Relaxed structures from a DFT study of Si on Ge's site next to a vacancy of Ge in GeO2 (P42/mnm)

They can include metastable forms, forms that only their symmetry keeps from distorting, and reference structures, such as a clean host or a free molecule. Many lattices were held, and may come from another functional. Learned potentials proposed many of the starting structures, and made any amorphous part.

A supercell with the defect (26 Ge, 56 O and 1 Si atoms, charge -4), relaxed in HSE06:
83
Lattice="-4.4116 0 8.6103 -8.8233 -4.4116 0 4.4116 -8.8233 -2.8701" pbc="T T T"
O -5.265 -12.421 -1.511
O 0.873 -9.667 -1.443
O -3.656 -9.624 -1.434
O -0.837 -7.952 -1.438
Ge 2.206 -6.677 -1.434
Ge -2.196 -6.643 -1.431
O 0.85 -5.275 -1.441
O -5.812 -10.203 0.009
Ge -4.417 -8.853 -0.039
Ge -0.057 -8.889 0.014
O -7.489 -7.489 0.01
O -3.039 -7.473 0.005
O 1.341 -7.503 0.008
O -5.776 -5.769 -0.003
O -1.33 -5.767 -0.006
Ge -4.404 -4.384 0.036
Ge 0.001 -4.42 -0.002
O -2.992 -3.038 -0.02
O -1.298 -1.305 -0.011
O -1.3 -10.111 0.096
Ge -2.208 -11.029 1.278
O -3.594 -9.672 1.425
O -5.28 -7.96 1.411
Ge -6.643 -6.583 1.421
Ge -2.192 -6.635 1.447
O -8.017 -5.267 1.359
O -3.486 -5.319 1.439
O 0.831 -5.28 1.448
O -5.165 -3.609 1.427
O -0.852 -3.562 1.441
Ge -2.181 -2.151 1.415
O -5.304 -12.41 1.462
Ge -6.631 -11.063 1.479
O -0.812 -7.913 1.476
O -1.342 -10.176 2.846
Ge -4.456 -8.857 2.848
Ge -4.412 -4.375 2.826
Ge -8.757 -4.343 2.847
O -7.482 -11.887 2.914
O -5.795 -10.179 2.875
Ge -0.003 -8.827 2.903
O -7.489 -7.47 2.859
O -3.053 -7.498 2.868
O -5.796 -5.761 2.861
O -1.348 -5.777 2.904
Ge -0.01 -4.421 2.893
O -3.005 -3.039 2.873
O -1.319 -1.323 2.863
O -7.515 -3.126 2.952
O -8.004 -9.667 4.321
O -3.53 -9.654 4.272
O -9.672 -7.951 4.328
O -5.252 -7.923 4.267
Ge -2.228 -6.665 4.32
Ge -6.625 -6.614 4.301
O -8.003 -5.317 4.33
O -3.566 -5.28 4.278
O -5.238 -3.573 4.296
Ge -2.182 -2.172 4.303
O -3.503 -0.822 4.343
O -0.895 -8.035 4.355
Ge -6.659 -11.072 4.491
O -7.599 -12.023 5.628
Si -8.774 -13.183 5.727
O -5.747 -10.134 5.652
Ge -4.5 -8.908 5.725
O -7.461 -7.462 5.739
O -3.103 -7.489 5.742
O -5.764 -5.755 5.74
O -1.411 -5.767 5.734
Ge -4.402 -4.413 5.719
O -7.446 -3.059 5.737
O -3.065 -3.053 5.725
Ge -8.826 -8.85 5.786
O -10.186 -5.742 5.759
Ge -8.795 -4.384 5.753
Ge -6.588 -2.165 7.142
O -9.748 -7.912 7.175
Ge -11.055 -6.6 7.179
O -7.956 -5.271 7.197
O -9.65 -3.57 7.189
O -5.244 -3.555 7.165
O -3.624 -0.901 7.22

A supercell with the defect (26 Ge, 56 O and 1 Si atoms, charge -4), relaxed in PBEsol:
83
Lattice="-4.4116 0 8.6103 -8.8233 -4.4116 0 4.4116 -8.8233 -2.8701" pbc="T T T"
O -5.27 -12.424 -1.514
O -3.638 -9.655 -1.433
O 0.879 -9.663 -1.443
O -0.827 -7.936 -1.436
Ge 2.203 -6.681 -1.431
Ge -2.198 -6.64 -1.43
O 0.849 -5.282 -1.441
O -5.813 -10.199 0.012
Ge -4.414 -8.86 -0.042
Ge -0.06 -8.891 0.013
O -7.482 -7.497 0.008
O -3.039 -7.483 0.006
O 1.34 -7.509 0.013
O -5.774 -5.76 -0.003
O -1.335 -5.759 -0.004
Ge -4.407 -4.376 0.04
Ge 0.001 -4.42 -0.002
O -2.99 -3.044 -0.021
O -1.294 -1.298 -0.015
O -1.318 -10.114 0.054
Ge -2.208 -11.029 1.268
O -3.596 -9.684 1.424
O -5.279 -7.957 1.41
Ge -6.641 -6.584 1.421
Ge -2.194 -6.636 1.447
O -8.026 -5.28 1.356
O -3.496 -5.318 1.439
O -5.184 -3.579 1.426
O -0.851 -3.557 1.441
Ge -2.178 -2.148 1.414
O -5.298 -12.403 1.461
Ge -6.633 -11.063 1.484
O -0.807 -7.906 1.474
O 0.83 -5.287 1.45
O -1.344 -10.168 2.835
Ge -4.457 -8.856 2.848
Ge -4.418 -4.367 2.822
Ge -8.753 -4.34 2.846
O -7.48 -11.893 2.923
O -5.8 -10.175 2.889
Ge -0.001 -8.826 2.903
O -7.486 -7.477 2.86
O -3.054 -7.507 2.866
O -5.798 -5.751 2.861
O -1.351 -5.773 2.904
Ge -0.011 -4.421 2.895
O -7.496 -3.122 2.907
O -3.003 -3.044 2.87
O -1.315 -1.317 2.864
O -8.002 -9.676 4.324
O -3.533 -9.661 4.273
O -9.668 -7.949 4.331
O -5.248 -7.916 4.27
Ge -2.231 -6.666 4.321
Ge -6.625 -6.614 4.301
O -8.007 -5.323 4.328
O -3.57 -5.283 4.274
O -5.237 -3.561 4.294
Ge -2.178 -2.172 4.302
O -3.505 -0.827 4.341
O -0.893 -8.03 4.36
Ge -6.657 -11.071 4.502
Si -8.775 -13.185 5.729
O -7.587 -12.023 5.66
O -5.764 -10.135 5.698
Ge -4.503 -8.909 5.727
O -7.46 -7.47 5.74
O -3.11 -7.494 5.741
O -1.415 -5.761 5.737
O -5.768 -5.745 5.739
Ge -4.4 -4.414 5.717
O -7.44 -3.063 5.728
O -3.062 -3.057 5.725
Ge -8.82 -8.858 5.792
O -10.186 -5.732 5.761
Ge -8.793 -4.383 5.754
Ge -6.585 -2.164 7.138
O -9.737 -7.912 7.175
Ge -11.053 -6.598 7.179
O -7.958 -5.274 7.199
O -9.646 -3.557 7.191
O -5.241 -3.548 7.164
O -3.629 -0.906 7.225

A supercell with the defect (26 Ge, 56 O and 1 Si atoms, charge -4), relaxed in RPBE:
83
Lattice="-4.4116 0 8.6103 -8.8233 -4.4116 0 4.4116 -8.8233 -2.8701" pbc="T T T"
O -5.273 -12.424 -1.518
O -3.623 -9.675 -1.432
O 0.884 -9.664 -1.443
O -0.826 -7.926 -1.435
Ge 2.202 -6.684 -1.43
Ge -2.201 -6.638 -1.43
O 0.849 -5.288 -1.44
O -5.811 -10.196 0.013
O -1.324 -10.113 0.031
Ge -4.407 -8.869 -0.045
Ge -0.062 -8.891 0.014
O -7.477 -7.505 0.007
O -3.042 -7.488 0.007
O 1.339 -7.514 0.017
O -5.769 -5.756 -0.003
O -1.339 -5.752 -0.002
Ge -4.412 -4.366 0.042
Ge 0.001 -4.42 -0.002
O -2.99 -3.046 -0.022
O -1.29 -1.293 -0.018
Ge -2.208 -11.029 1.256
O -3.595 -9.693 1.426
O -5.277 -7.955 1.409
Ge -6.638 -6.585 1.421
Ge -2.198 -6.634 1.447
O -8.027 -5.288 1.351
O -3.503 -5.316 1.44
O -5.2 -3.559 1.424
O -0.851 -3.552 1.44
Ge -2.175 -2.146 1.412
O -5.294 -12.395 1.458
Ge -6.632 -11.063 1.488
O -0.809 -7.903 1.475
O 0.83 -5.291 1.451
O -1.344 -10.162 2.83
Ge -4.459 -8.858 2.849
Ge -4.425 -4.358 2.818
Ge -8.749 -4.338 2.841
O -7.479 -11.899 2.928
O -5.801 -10.172 2.896
Ge -0.001 -8.825 2.905
O -7.484 -7.482 2.86
O -3.056 -7.512 2.867
O -1.352 -5.769 2.905
O -5.797 -5.745 2.86
Ge -0.011 -4.42 2.896
O -7.487 -3.122 2.883
O -3.003 -3.047 2.868
O -1.311 -1.314 2.864
O -8 -9.684 4.324
O -3.536 -9.668 4.276
O -9.667 -7.947 4.334
O -5.251 -7.914 4.272
Ge -2.233 -6.665 4.323
Ge -6.624 -6.613 4.301
O -8.004 -5.324 4.325
O -3.571 -5.284 4.271
O -5.238 -3.551 4.294
Ge -2.175 -2.174 4.301
O -3.507 -0.834 4.341
O -0.889 -8.025 4.366
Ge -6.659 -11.073 4.516
Si -8.774 -13.187 5.73
O -7.584 -12.026 5.682
O -5.772 -10.136 5.722
Ge -4.508 -8.912 5.73
O -7.461 -7.475 5.74
O -3.115 -7.497 5.741
O -1.416 -5.756 5.739
O -5.77 -5.738 5.739
Ge -4.398 -4.415 5.716
O -7.438 -3.067 5.722
O -3.059 -3.061 5.726
Ge -8.813 -8.867 5.796
O -10.183 -5.726 5.761
Ge -8.79 -4.382 5.753
Ge -6.584 -2.163 7.135
O -9.729 -7.913 7.175
Ge -11.049 -6.599 7.179
O -7.959 -5.275 7.2
O -9.647 -3.547 7.19
O -5.241 -3.543 7.163
O -3.626 -0.907 7.23

A supercell with the defect (26 Ge, 56 O and 1 Si atoms, charge -4), relaxed in r2SCAN:
83
Lattice="-4.4116 0 8.6103 -8.8233 -4.4116 0 4.4116 -8.8233 -2.8701" pbc="T T T"
O -5.276 -12.428 -1.513
O 0.886 -9.661 -1.443
O -3.636 -9.635 -1.432
O -0.843 -7.951 -1.436
Ge 2.204 -6.677 -1.431
Ge -2.2 -6.643 -1.43
O 0.859 -5.275 -1.441
O -5.803 -10.207 0.012
Ge -4.414 -8.858 -0.04
Ge -0.055 -8.89 0.013
O -7.494 -7.488 0.009
O -3.051 -7.472 0.007
O 1.332 -7.502 0.011
O -5.765 -5.772 -0.004
O -1.325 -5.769 -0.005
Ge -4.408 -4.38 0.038
Ge 0.002 -4.421 -0.002
O -3.002 -3.039 -0.021
O -1.289 -1.309 -0.013
O -1.296 -10.123 0.074
Ge -2.209 -11.03 1.273
O -3.583 -9.672 1.426
O -5.289 -7.965 1.412
Ge -6.641 -6.584 1.421
Ge -2.193 -6.635 1.446
O -8.012 -5.267 1.356
O -3.483 -5.311 1.439
O 0.84 -5.279 1.449
O -5.187 -3.601 1.426
O -0.86 -3.565 1.44
Ge -2.18 -2.153 1.414
O -5.31 -12.413 1.461
Ge -6.632 -11.064 1.482
O -0.821 -7.918 1.474
O -1.334 -10.179 2.841
Ge -4.453 -8.855 2.849
Ge -4.418 -4.371 2.824
Ge -8.759 -4.344 2.846
O -7.491 -11.886 2.918
O -5.788 -10.184 2.883
Ge -0.003 -8.828 2.902
O -7.497 -7.469 2.859
O -3.063 -7.496 2.867
O -5.788 -5.762 2.861
O -1.341 -5.78 2.904
Ge -0.01 -4.421 2.894
O -7.519 -3.115 2.929
O -3.014 -3.038 2.871
O -1.309 -1.328 2.863
O -7.992 -9.667 4.322
O -3.522 -9.653 4.273
O -9.68 -7.958 4.329
O -5.26 -7.927 4.269
Ge -2.228 -6.665 4.32
Ge -6.625 -6.615 4.301
O -7.995 -5.314 4.328
O -3.559 -5.277 4.277
O -5.25 -3.574 4.295
Ge -2.181 -2.175 4.302
O -3.496 -0.821 4.342
O -0.902 -8.039 4.358
Ge -6.657 -11.07 4.495
O -7.605 -12.014 5.643
Si -8.774 -13.183 5.729
O -5.742 -10.144 5.676
Ge -4.496 -8.907 5.728
O -7.471 -7.463 5.739
O -3.115 -7.487 5.742
O -5.757 -5.757 5.74
O -1.403 -5.771 5.736
Ge -4.403 -4.415 5.718
O -7.453 -3.057 5.732
O -3.074 -3.051 5.725
Ge -8.822 -8.858 5.789
O -10.176 -5.746 5.759
Ge -8.797 -4.387 5.753
Ge -6.588 -2.168 7.14
O -9.752 -7.923 7.175
Ge -11.054 -6.601 7.179
O -7.949 -5.269 7.197
O -9.66 -3.571 7.189
O -5.252 -3.558 7.165
O -3.617 -0.897 7.223
